Relaxed structures from a DFT study of the etch step (*O)2SiF2 + HCl(g) + H2O(g) → (*O)SiClF2 + *OH + H2O(g) (HCl breaking the Si-O back bond, with H2O as the proton's relay; once the site has reacted with 1 HF) on amorphous SiO2 with 4.1 OH per nm²

They can include metastable forms and reference structures, such as a clean host or a free molecule. Learned potentials proposed many of the starting structures, and made any amorphous part.

A slab (ClF2H15O60Si29), relaxed in r2SCAN+rVV10 with the first 34 atoms held:
107
Lattice="12.0481 0 0 -0.1842 12.0409 0 0 0 25" pbc="T T F"
H 6.495 8.504 6
H 1.397 2.37 6.221
H 5.891 4.253 6.189
H 11.44 11.547 6.235
O 0.269 11.591 6.618
O 0.771 2.226 6.933
O 8.161 3.645 7.092
H 10.633 4.226 7.212
Si 6.606 3.958 7.436
Si 6.571 8.685 7.449
Si 0.771 0.764 7.654
O 7.192 10.182 7.744
H 2.94 4.14 7.884
Si 9.444 3.98 8.027
O 5.941 2.668 8.148
O 7.549 7.546 8.092
O 5.076 8.57 8.086
O 2.237 0.405 8.21
O 6.488 5.182 8.481
O 9.145 0.083 8.704
O 11.695 0.874 8.784
O 9.067 5.368 8.81
O 3.884 10.753 8.875
O 9.703 2.679 8.951
Si 7.654 6.183 8.968
Si 7.948 10.878 9.001
Si 3.326 0.06 9.347
Si 10.2 1.178 9.301
Si 4.285 9.267 9.312
O 8.806 9.659 9.647
O 2.968 8.441 9.835
O 6.863 11.426 10.101
O 5.329 9.28 10.562
O 2.308 11.819 10.685
Si 2.939 4.262 9.348
O 2.952 5.857 9.499
Si 5.343 2.519 9.643
O 4.479 1.15 9.663
O 4.308 3.7 10.007
O 1.71 3.539 10.159
O 7.353 6.47 10.524
Si 2.857 7.022 10.587
O 6.577 2.667 10.672
O 10.252 1.042 10.907
Si 9.277 9.532 11.196
O 1.441 6.801 11.342
O 10.823 9.9 11.398
O 4.164 7.03 11.561
Si 1.279 3.239 11.706
Si 7.154 11.551 11.71
O 11.727 3.042 11.788
O 9.002 8.058 11.766
O 9.037 3.145 11.915
Si 4.989 8.399 11.915
Si 7.508 2.568 11.995
Si 7.696 7.12 11.954
Si 10.365 2.193 12.051
O 8.39 10.574 12.063
Si 2.054 0.245 12.158
O 7.737 0.985 12.175
O 2.07 1.892 12.245
O 0.36 11.779 12.323
O 6.432 7.989 12.499
O 1.725 4.522 12.612
Si 11.627 10.416 12.701
Si 1.227 6.072 12.779
O 5.984 11.153 12.761
O 4.026 9.236 12.896
O 8.044 6.023 13.063
O 0.582 9.222 13.108
H 3.661 2.395 13.244
O 6.704 3.238 13.229
O 11.756 6.093 13.347
O 2.807 11.588 13.278
O 10.416 1.501 13.501
O 2.048 7.043 13.807
H 5.004 2.916 13.894
H 7.251 3.666 13.927
O 10.62 10.877 13.891
Si 3.444 10.271 14
O 4.15 2.468 14.078
Si 1.286 8.403 14.333
H 8.03 9.832 14.431
Si 6.152 11.025 14.388
Si 10.763 0.328 14.57
Si 8.296 6.113 14.669
O 7.14 9.789 14.803
H 3.222 2.892 14.924
Si 11.321 6.485 14.895
O 9.743 6.793 14.937
O 2.375 9.451 14.915
O 4.67 10.738 14.946
O 6.938 0.344 15.031
O 8.225 4.532 15.058
O 0.138 0.543 15.275
O 0.103 7.851 15.294
H 7.064 7.878 15.356
H 0.557 1.399 15.452
O 7.152 6.919 15.455
O 9.54 0.286 15.631
Cl 2.048 3.145 15.765
H 0.394 4.795 15.899
O 11.597 5.267 15.908
H 8.321 4.205 15.956
Si 8.073 0.653 16.132
F 7.988 2.19 16.476
F 7.589 11.914 17.456

A slab (ClF2H15O60Si29), relaxed in r2SCAN+rVV10 with the first 34 atoms held:
107
Lattice="12.0481 0 0 -0.1842 12.0409 0 0 0 25" pbc="T T F"
H 6.495 8.504 6
H 1.397 2.37 6.221
H 5.891 4.253 6.189
H 11.44 11.547 6.235
O 0.269 11.591 6.618
O 0.771 2.226 6.933
O 8.161 3.645 7.092
H 10.633 4.226 7.212
Si 6.606 3.958 7.436
Si 6.571 8.685 7.449
Si 0.771 0.764 7.654
O 7.192 10.182 7.744
H 2.94 4.14 7.884
Si 9.444 3.98 8.027
O 5.941 2.668 8.148
O 7.549 7.546 8.092
O 5.076 8.57 8.086
O 2.237 0.405 8.21
O 6.488 5.182 8.481
O 9.145 0.083 8.704
O 11.695 0.874 8.784
O 9.067 5.368 8.81
O 3.884 10.753 8.875
O 9.703 2.679 8.951
Si 7.654 6.183 8.968
Si 7.948 10.878 9.001
Si 3.326 0.06 9.347
Si 10.2 1.178 9.301
Si 4.285 9.267 9.312
O 8.806 9.659 9.647
O 2.968 8.441 9.835
O 6.863 11.426 10.101
O 5.329 9.28 10.562
O 2.308 11.819 10.685
Si 2.945 4.263 9.348
O 2.966 5.86 9.488
Si 5.344 2.518 9.643
O 4.479 1.149 9.662
O 4.313 3.701 10.005
O 1.717 3.548 10.169
O 7.36 6.471 10.525
Si 2.863 7.018 10.583
O 6.587 2.659 10.662
O 10.256 1.038 10.905
Si 9.276 9.536 11.196
O 1.451 6.78 11.338
O 10.819 9.922 11.4
O 4.171 7.028 11.556
Si 1.288 3.239 11.715
Si 7.151 11.557 11.708
O 11.734 3.035 11.793
O 9.011 8.061 11.767
O 9.045 3.147 11.903
Si 4.995 8.395 11.913
Si 10.369 2.193 12.044
Si 7.515 2.57 11.987
Si 7.705 7.12 11.955
O 8.379 10.568 12.069
Si 2.066 0.254 12.161
O 7.748 0.986 12.173
O 2.077 1.896 12.256
O 0.371 11.787 12.345
O 6.44 7.992 12.498
O 1.728 4.513 12.635
Si 11.631 10.424 12.701
Si 1.242 6.068 12.786
O 5.975 11.17 12.757
O 4.032 9.231 12.898
O 8.056 6.028 13.067
O 0.575 9.223 13.106
O 6.711 3.245 13.212
O 2.82 11.592 13.276
O 11.772 6.099 13.355
O 10.398 1.486 13.488
H 3.547 2.488 13.498
O 2.064 7.063 13.789
H 4.986 2.96 13.884
H 7.247 3.672 13.919
O 10.63 10.88 13.904
Si 3.449 10.27 13.995
O 4.132 2.657 14.249
Si 1.29 8.404 14.325
H 7.997 9.82 14.316
Si 6.144 11.036 14.383
Si 10.72 0.334 14.569
Si 8.307 6.117 14.674
O 7.151 9.812 14.783
Si 11.34 6.478 14.905
O 9.761 6.779 14.945
O 2.364 9.469 14.911
O 6.912 0.359 15.038
O 4.669 10.734 14.95
O 8.216 4.539 15.067
H 3.396 3.586 15.162
O 0.065 0.755 15.27
O 0.117 7.853 15.299
H 7.091 7.9 15.353
O 7.176 6.942 15.458
O 9.51 0.256 15.639
O 11.628 5.263 15.916
H 8.287 4.219 15.969
H 0.47 4.883 15.969
H 0.325 0.374 16.11
Si 8.046 0.65 16.141
Cl 2.707 4.376 16.059
F 7.991 2.185 16.493
F 7.56 11.911 17.465

A slab (ClF2H15O60Si29), relaxed in r2SCAN+rVV10 with the first 34 atoms held:
107
Lattice="12.0481 0 0 -0.1842 12.0409 0 0 0 25" pbc="T T F"
H 6.495 8.504 6
H 1.397 2.37 6.221
H 5.891 4.253 6.189
H 11.44 11.547 6.235
O 0.269 11.591 6.618
O 0.771 2.226 6.933
O 8.161 3.645 7.092
H 10.633 4.226 7.212
Si 6.606 3.958 7.436
Si 6.571 8.685 7.449
Si 0.771 0.764 7.654
O 7.192 10.182 7.744
H 2.94 4.14 7.884
Si 9.444 3.98 8.027
O 5.941 2.668 8.148
O 7.549 7.546 8.092
O 5.076 8.57 8.086
O 2.237 0.405 8.21
O 6.488 5.182 8.481
O 9.145 0.083 8.704
O 11.695 0.874 8.784
O 9.067 5.368 8.81
O 3.884 10.753 8.875
O 9.703 2.679 8.951
Si 7.654 6.183 8.968
Si 7.948 10.878 9.001
Si 3.326 0.06 9.347
Si 10.2 1.178 9.301
Si 4.285 9.267 9.312
O 8.806 9.659 9.647
O 2.968 8.441 9.835
O 6.863 11.426 10.101
O 5.329 9.28 10.562
O 2.308 11.819 10.685
Si 2.944 4.264 9.347
O 2.964 5.863 9.485
Si 5.341 2.518 9.643
O 4.481 1.148 9.657
O 4.316 3.706 9.999
O 1.715 3.558 10.165
O 7.357 6.469 10.527
Si 2.861 7.017 10.581
O 6.586 2.653 10.663
O 10.257 1.041 10.906
Si 9.272 9.533 11.196
O 1.448 6.794 11.338
O 10.814 9.917 11.398
O 4.171 7.025 11.554
Si 1.288 3.24 11.713
Si 7.149 11.556 11.706
O 11.724 3.067 11.778
O 9.008 8.058 11.769
O 9.044 3.147 11.896
Si 4.992 8.391 11.91
Si 10.378 2.206 12.034
Si 7.519 2.566 11.981
Si 7.7 7.12 11.955
O 8.369 10.56 12.072
Si 2.061 0.266 12.158
O 7.748 0.981 12.183
O 2.031 1.887 12.233
O 0.372 11.771 12.349
O 6.438 7.995 12.5
O 1.718 4.521 12.628
Si 11.626 10.417 12.701
Si 1.235 6.068 12.778
O 5.966 11.173 12.754
O 4.03 9.224 12.9
O 8.049 6.032 13.074
O 0.555 9.207 13.117
O 6.731 3.241 13.219
O 11.763 6.108 13.348
O 2.805 11.583 13.276
O 10.416 1.5 13.482
O 2.056 7.053 13.795
H 5.141 2.802 13.938
H 7.273 3.684 13.91
O 10.616 10.877 13.897
Si 3.428 10.262 13.984
O 4.344 2.405 14.349
Si 1.28 8.392 14.33
H 7.979 9.841 14.285
Si 6.119 11.042 14.376
Si 10.693 0.331 14.553
Si 8.303 6.125 14.678
O 7.157 9.854 14.793
Si 11.334 6.472 14.899
O 2.354 9.46 14.912
O 4.645 10.737 14.946
H 4.691 1.749 14.965
O 9.757 6.784 14.953
O 6.819 0.389 15.058
H 3.449 3.382 15.135
O 8.214 4.547 15.074
O 0.004 0.741 15.325
O 0.116 7.838 15.314
H 7.094 7.907 15.364
O 7.172 6.949 15.465
O 9.437 0.251 15.576
H 0.434 4.815 15.908
O 11.614 5.242 15.899
Cl 2.724 4.203 15.953
H 8.313 4.227 15.974
H 0.272 0.26 16.11
Si 8 0.658 16.124
F 7.954 2.192 16.486
F 7.535 11.917 17.453

A slab (ClF2H15O60Si29), relaxed in r2SCAN+rVV10 with the first 34 atoms held:
107
Lattice="12.0481 0 0 -0.1842 12.0409 0 0 0 25" pbc="T T F"
H 6.495 8.504 6
H 1.397 2.37 6.221
H 5.891 4.253 6.189
H 11.44 11.547 6.235
O 0.269 11.591 6.618
O 0.771 2.226 6.933
O 8.161 3.645 7.092
H 10.633 4.226 7.212
Si 6.606 3.958 7.436
Si 6.571 8.685 7.449
Si 0.771 0.764 7.654
O 7.192 10.182 7.744
H 2.94 4.14 7.884
Si 9.444 3.98 8.027
O 5.941 2.668 8.148
O 7.549 7.546 8.092
O 5.076 8.57 8.086
O 2.237 0.405 8.21
O 6.488 5.182 8.481
O 9.145 0.083 8.704
O 11.695 0.874 8.784
O 9.067 5.368 8.81
O 3.884 10.753 8.875
O 9.703 2.679 8.951
Si 7.654 6.183 8.968
Si 7.948 10.878 9.001
Si 3.326 0.06 9.347
Si 10.2 1.178 9.301
Si 4.285 9.267 9.312
O 8.806 9.659 9.647
O 2.968 8.441 9.835
O 6.863 11.426 10.101
O 5.329 9.28 10.562
O 2.308 11.819 10.685
Si 2.948 4.266 9.349
O 2.96 5.864 9.487
Si 5.344 2.519 9.643
O 4.479 1.15 9.659
O 4.322 3.71 9.999
O 1.726 3.558 10.178
O 7.365 6.47 10.528
Si 2.861 7.018 10.584
O 6.592 2.652 10.657
O 10.256 1.036 10.905
Si 9.272 9.537 11.196
O 1.45 6.79 11.346
O 10.814 9.927 11.392
O 4.171 7.023 11.555
Si 1.296 3.235 11.722
Si 7.149 11.561 11.705
O 11.734 3.049 11.78
O 9.011 8.063 11.773
O 9.053 3.152 11.885
Si 4.993 8.39 11.909
Si 10.378 2.201 12.033
Si 7.527 2.573 11.976
Si 7.706 7.121 11.958
O 8.37 10.566 12.071
Si 2.067 0.263 12.161
O 7.748 0.988 12.183
O 2.05 1.888 12.251
O 0.374 11.781 12.342
O 6.441 7.997 12.495
O 1.701 4.517 12.65
Si 11.629 10.426 12.692
O 5.962 11.18 12.748
Si 1.209 6.063 12.781
O 4.025 9.219 12.895
O 8.052 6.037 13.081
O 0.564 9.215 13.096
O 6.744 3.255 13.209
O 11.72 6.107 13.317
O 2.813 11.58 13.277
O 10.406 1.508 13.487
O 2.013 7.04 13.82
H 7.262 3.742 13.894
O 10.622 10.877 13.891
Si 3.426 10.252 13.987
H 5.291 2.726 14.095
Si 1.257 8.403 14.327
H 8.012 9.892 14.263
Si 6.121 11.04 14.37
Si 10.689 0.324 14.553
Si 8.226 6.151 14.701
O 4.621 2.461 14.76
O 7.186 9.869 14.766
Si 11.32 6.479 14.869
O 2.35 9.448 14.909
O 4.653 10.715 14.942
O 9.736 6.685 14.979
O 6.806 0.386 15.059
H 4.953 1.619 15.095
O 7.991 4.622 15.203
O 0.027 0.583 15.342
O 0.054 7.872 15.285
H 7.117 8.056 15.273
O 7.156 7.1 15.422
O 9.423 0.259 15.557
H 0.253 1.471 15.624
O 11.841 5.248 15.788
H 4.918 3.433 15.879
H 7.359 4.488 15.934
Si 7.991 0.649 16.133
F 7.935 2.164 16.523
H 0.089 5.434 16.68
Cl 5.29 4.309 16.87
F 7.531 11.854 17.43

A slab (ClF2H13O59Si29), relaxed in r2SCAN+rVV10 with the first 34 atoms held:
104
Lattice="12.0481 0 0 -0.1842 12.0409 0 0 0 25" pbc="T T F"
H 6.495 8.504 6
H 1.397 2.37 6.221
H 5.891 4.253 6.189
H 11.44 11.547 6.235
O 0.269 11.591 6.618
O 0.771 2.226 6.933
O 8.161 3.645 7.092
H 10.633 4.226 7.212
Si 6.606 3.958 7.436
Si 6.571 8.685 7.449
Si 0.771 0.764 7.654
O 7.192 10.182 7.744
H 2.94 4.14 7.884
Si 9.444 3.98 8.027
O 5.941 2.668 8.148
O 7.549 7.546 8.092
O 5.076 8.57 8.086
O 2.237 0.405 8.21
O 6.488 5.182 8.481
O 9.145 0.083 8.704
O 11.695 0.874 8.784
O 9.067 5.368 8.81
O 3.884 10.753 8.875
O 9.703 2.679 8.951
Si 7.654 6.183 8.968
Si 7.948 10.878 9.001
Si 3.326 0.06 9.347
Si 10.2 1.178 9.301
Si 4.285 9.267 9.312
O 8.806 9.659 9.647
O 2.968 8.441 9.835
O 6.863 11.426 10.101
O 5.329 9.28 10.562
O 2.308 11.819 10.685
Si 2.947 4.269 9.35
O 2.965 5.866 9.496
Si 5.346 2.519 9.649
O 4.479 1.152 9.659
O 4.318 3.708 9.997
O 1.719 3.571 10.183
O 7.344 6.468 10.526
Si 2.867 7.022 10.591
O 6.578 2.667 10.686
O 10.268 1.048 10.906
Si 9.267 9.521 11.197
O 1.455 6.796 11.354
O 10.814 9.897 11.395
O 4.172 7.036 11.568
Si 1.282 3.246 11.723
Si 7.147 11.529 11.709
O 11.719 3.072 11.789
O 9.012 8.037 11.752
O 9.037 3.153 11.905
Si 4.99 8.41 11.919
Si 10.369 2.21 12.037
Si 7.522 2.537 11.998
Si 7.688 7.129 11.951
O 7.782 0.957 12.144
O 8.373 10.546 12.064
Si 2.055 0.266 12.154
O 2.028 1.893 12.253
O 0.363 11.774 12.316
O 6.437 8.015 12.504
O 1.692 4.521 12.664
Si 11.636 10.412 12.68
O 5.951 11.181 12.746
Si 1.216 6.074 12.788
O 4.008 9.237 12.893
O 8.012 6.038 13.081
O 0.582 9.212 13.09
O 6.747 3.06 13.315
O 11.734 6.13 13.342
O 2.795 11.599 13.278
O 10.416 1.512 13.494
O 2.031 7.039 13.832
H 7.206 3.654 13.944
O 10.652 10.877 13.896
Si 3.44 10.284 13.99
Si 1.287 8.419 14.325
H 6.573 1.454 14.399
Si 6.096 11.234 14.393
Si 10.772 0.33 14.535
Si 8.242 6.203 14.683
O 6.69 0.652 14.935
Si 11.323 6.525 14.885
O 2.367 9.466 14.913
O 7.177 10.137 14.935
O 4.647 10.761 14.94
O 9.742 6.758 14.956
H 8.089 10.446 14.985
O 8.035 4.659 15.159
O 0.147 0.597 15.258
O 0.095 7.89 15.303
H 7.168 8.119 15.254
O 7.182 7.163 15.414
O 9.554 0.259 15.619
H 0.357 1.47 15.593
O 11.721 5.314 15.894
H 8.159 4.353 16.059
H 0.402 5.464 16.498
F 8.313 2.321 16.684
Si 9.016 0.936 16.963
F 10.25 1.3 17.874
Cl 7.608 11.763 17.979

A slab (ClF2H13O59Si29), relaxed in r2SCAN+rVV10 with the first 34 atoms held:
104
Lattice="12.0481 0 0 -0.1842 12.0409 0 0 0 25" pbc="T T F"
H 6.495 8.504 6
H 1.397 2.37 6.221
H 5.891 4.253 6.189
H 11.44 11.547 6.235
O 0.269 11.591 6.618
O 0.771 2.226 6.933
O 8.161 3.645 7.092
H 10.633 4.226 7.212
Si 6.606 3.958 7.436
Si 6.571 8.685 7.449
Si 0.771 0.764 7.654
O 7.192 10.182 7.744
H 2.94 4.14 7.884
Si 9.444 3.98 8.027
O 5.941 2.668 8.148
O 7.549 7.546 8.092
O 5.076 8.57 8.086
O 2.237 0.405 8.21
O 6.488 5.182 8.481
O 9.145 0.083 8.704
O 11.695 0.874 8.784
O 9.067 5.368 8.81
O 3.884 10.753 8.875
O 9.703 2.679 8.951
Si 7.654 6.183 8.968
Si 7.948 10.878 9.001
Si 3.326 0.06 9.347
Si 10.2 1.178 9.301
Si 4.285 9.267 9.312
O 8.806 9.659 9.647
O 2.968 8.441 9.835
O 6.863 11.426 10.101
O 5.329 9.28 10.562
O 2.308 11.819 10.685
Si 2.949 4.271 9.35
O 2.97 5.869 9.494
Si 5.346 2.52 9.649
O 4.48 1.152 9.66
O 4.32 3.709 9.997
O 1.723 3.574 10.184
O 7.335 6.462 10.525
Si 2.866 7.022 10.591
O 6.576 2.671 10.692
O 10.268 1.044 10.906
Si 9.268 9.516 11.197
O 1.453 6.791 11.351
O 10.816 9.883 11.398
O 4.17 7.038 11.569
Si 1.285 3.249 11.724
O 9.003 8.031 11.746
Si 7.149 11.528 11.709
O 11.721 3.074 11.78
O 9.046 3.151 11.897
Si 7.675 7.129 11.945
Si 4.983 8.414 11.92
Si 10.378 2.207 12.034
Si 7.532 2.54 11.992
O 7.778 0.959 12.148
O 8.376 10.546 12.063
Si 2.053 0.265 12.154
O 2.025 1.893 12.25
O 0.363 11.767 12.316
O 6.433 8.022 12.502
O 1.685 4.524 12.667
Si 11.636 10.404 12.684
O 5.956 11.178 12.749
Si 1.217 6.081 12.793
O 4.007 9.244 12.893
O 7.977 6.037 13.087
O 0.579 9.209 13.108
O 6.786 3.083 13.325
O 11.736 6.151 13.345
O 2.795 11.602 13.279
O 10.428 1.516 13.494
O 2.046 7.046 13.822
H 7.272 3.697 13.902
O 10.642 10.879 13.888
Si 3.437 10.287 13.993
Si 1.297 8.411 14.337
H 6.593 1.444 14.42
Si 6.097 11.224 14.396
Si 10.774 0.328 14.534
Si 8.239 6.299 14.672
O 9.701 6.983 14.831
O 6.707 0.636 14.945
Si 11.26 6.586 14.861
O 2.371 9.467 14.919
O 7.164 10.115 14.942
O 4.646 10.766 14.942
H 8.087 10.393 14.958
O 0.154 0.571 15.254
O 8.223 4.771 15.26
O 0.116 7.873 15.317
H 7.081 8.144 15.277
O 7.127 7.184 15.416
O 9.551 0.276 15.613
H 0.334 1.377 15.741
O 11.52 5.375 15.908
H 10.785 4.771 16.044
H 7.876 4.592 16.137
F 8.258 2.335 16.633
Si 9.01 0.984 16.939
F 10.258 1.428 17.799
Cl 7.67 11.809 18.027

A slab (ClF2H13O59Si29), relaxed in r2SCAN+rVV10 with the first 34 atoms held:
104
Lattice="12.0481 0 0 -0.1842 12.0409 0 0 0 25" pbc="T T F"
H 6.495 8.504 6
H 1.397 2.37 6.221
H 5.891 4.253 6.189
H 11.44 11.547 6.236
O 0.269 11.59 6.618
O 0.771 2.226 6.933
O 8.161 3.645 7.092
H 10.634 4.226 7.212
Si 6.606 3.958 7.436
Si 6.571 8.685 7.449
Si 0.771 0.764 7.654
O 7.192 10.182 7.744
H 2.94 4.14 7.884
Si 9.444 3.98 8.027
O 5.941 2.668 8.148
O 7.549 7.546 8.092
O 5.076 8.57 8.086
O 2.237 0.405 8.21
O 6.488 5.182 8.481
O 9.145 0.083 8.704
O 11.695 0.874 8.784
O 9.067 5.368 8.81
O 3.884 10.753 8.875
O 9.703 2.679 8.951
Si 7.654 6.183 8.968
Si 7.948 10.878 9
Si 3.326 0.06 9.346
Si 10.2 1.178 9.301
Si 4.285 9.267 9.312
O 8.806 9.659 9.647
O 2.968 8.441 9.835
O 6.863 11.426 10.101
O 5.329 9.28 10.562
O 2.308 11.819 10.685
Si 2.944 4.269 9.351
O 2.968 5.867 9.495
Si 5.346 2.52 9.65
O 4.481 1.15 9.66
O 4.314 3.705 9.998
O 1.713 3.58 10.189
O 7.344 6.47 10.525
Si 2.87 7.022 10.59
O 6.577 2.674 10.69
O 10.269 1.045 10.905
Si 9.27 9.522 11.195
O 1.457 6.795 11.354
O 10.819 9.897 11.388
O 4.173 7.036 11.568
Si 1.283 3.246 11.73
Si 7.148 11.528 11.709
O 11.721 3.062 11.803
O 9.014 8.038 11.752
O 9.042 3.146 11.911
Si 7.689 7.13 11.95
Si 4.992 8.41 11.919
Si 10.372 2.198 12.044
Si 7.524 2.539 12
O 7.777 0.958 12.142
O 8.378 10.549 12.064
Si 2.058 0.272 12.152
O 2.04 1.896 12.246
O 0.366 11.778 12.321
O 6.44 8.019 12.503
O 1.692 4.524 12.671
Si 11.645 10.407 12.67
O 5.955 11.176 12.748
Si 1.221 6.078 12.789
O 4.01 9.236 12.896
O 8.007 6.037 13.078
O 0.602 9.211 13.069
O 6.756 3.062 13.321
O 2.798 11.603 13.278
O 11.743 6.138 13.352
O 10.408 1.478 13.49
O 2.042 7.04 13.833
H 7.226 3.65 13.947
O 10.67 10.856 13.9
Si 3.445 10.289 13.986
Si 1.293 8.42 14.314
H 6.581 1.456 14.396
Si 6.101 11.235 14.396
Si 10.775 0.315 14.538
Si 8.244 6.212 14.679
O 6.705 0.654 14.932
Si 11.3 6.548 14.884
O 9.725 6.825 14.935
O 2.361 9.48 14.911
O 7.173 10.134 14.943
O 4.647 10.77 14.941
H 8.086 10.438 15
O 0.117 0.77 15.235
O 8.081 4.666 15.161
O 0.096 7.905 15.289
H 7.142 8.104 15.256
O 7.158 7.147 15.406
O 9.576 0.189 15.641
O 11.58 5.346 15.934
H 0.449 0.279 15.99
H 8.298 4.354 16.041
H 0.433 5.1 16.15
F 8.462 2.324 16.702
Si 9.062 0.894 16.983
F 10.302 1.139 17.923
Cl 7.554 11.802 17.969

A slab (ClF2H13O59Si29), relaxed in r2SCAN+rVV10 with the first 34 atoms held:
104
Lattice="12.0481 0 0 -0.1842 12.0409 0 0 0 25" pbc="T T F"
H 6.495 8.504 6
H 1.397 2.37 6.221
H 5.891 4.253 6.189
H 11.44 11.547 6.235
O 0.269 11.591 6.618
O 0.771 2.226 6.933
O 8.161 3.645 7.092
H 10.633 4.226 7.212
Si 6.606 3.958 7.436
Si 6.571 8.685 7.449
Si 0.771 0.764 7.654
O 7.192 10.182 7.744
H 2.94 4.14 7.884
Si 9.444 3.98 8.027
O 5.941 2.668 8.148
O 7.549 7.546 8.092
O 5.076 8.57 8.086
O 2.237 0.405 8.21
O 6.488 5.182 8.481
O 9.145 0.083 8.704
O 11.695 0.874 8.784
O 9.067 5.368 8.81
O 3.884 10.753 8.875
O 9.703 2.679 8.951
Si 7.654 6.183 8.968
Si 7.948 10.878 9.001
Si 3.326 0.06 9.347
Si 10.2 1.178 9.301
Si 4.285 9.267 9.312
O 8.806 9.659 9.647
O 2.968 8.441 9.835
O 6.863 11.426 10.101
O 5.329 9.28 10.562
O 2.308 11.819 10.685
Si 2.946 4.269 9.351
O 2.97 5.867 9.494
O 4.481 1.15 9.66
Si 5.348 2.519 9.65
O 4.317 3.705 9.998
O 1.716 3.58 10.189
O 7.339 6.471 10.523
Si 2.87 7.022 10.589
O 6.578 2.67 10.691
O 10.27 1.044 10.905
Si 9.266 9.52 11.197
O 1.458 6.793 11.353
O 10.814 9.898 11.389
O 4.173 7.036 11.568
Si 1.284 3.247 11.729
Si 7.145 11.529 11.71
O 11.723 3.062 11.8
O 9.012 8.035 11.751
O 9.045 3.145 11.913
Si 7.684 7.129 11.948
Si 4.99 8.411 11.919
Si 10.374 2.197 12.044
Si 7.527 2.536 12
O 7.785 0.956 12.143
O 8.37 10.542 12.067
Si 2.059 0.272 12.153
O 2.04 1.897 12.246
O 0.367 11.777 12.32
O 6.438 8.02 12.503
O 1.691 4.523 12.672
Si 11.646 10.407 12.669
O 5.947 11.189 12.748
Si 1.221 6.078 12.789
O 4.007 9.236 12.894
O 7.998 6.031 13.073
O 0.6 9.208 13.067
O 6.76 3.063 13.322
O 2.797 11.604 13.279
O 11.744 6.138 13.353
O 10.418 1.48 13.492
O 2.042 7.041 13.832
H 7.239 3.642 13.946
O 10.673 10.856 13.899
Si 3.444 10.288 13.986
Si 1.293 8.42 14.313
H 6.578 1.447 14.414
Si 6.097 11.233 14.398
Si 10.767 0.314 14.541
Si 8.246 6.218 14.67
O 6.697 0.646 14.948
Si 11.289 6.56 14.878
O 9.717 6.862 14.91
O 2.357 9.482 14.909
O 7.164 10.115 14.92
H 8.089 10.384 14.896
O 4.645 10.764 14.943
O 8.126 4.67 15.164
O 0.095 0.762 15.273
O 0.097 7.906 15.29
H 7.117 8.089 15.258
O 7.147 7.131 15.401
O 9.546 0.185 15.614
O 11.53 5.356 15.935
H 0.452 0.213 15.974
H 8.442 4.381 16.023
H 0.372 5.067 16.141
Si 9.147 0.458 17.135
Cl 8.596 2.359 17.527
F 7.806 11.54 17.565
F 10.392 0.137 18.045
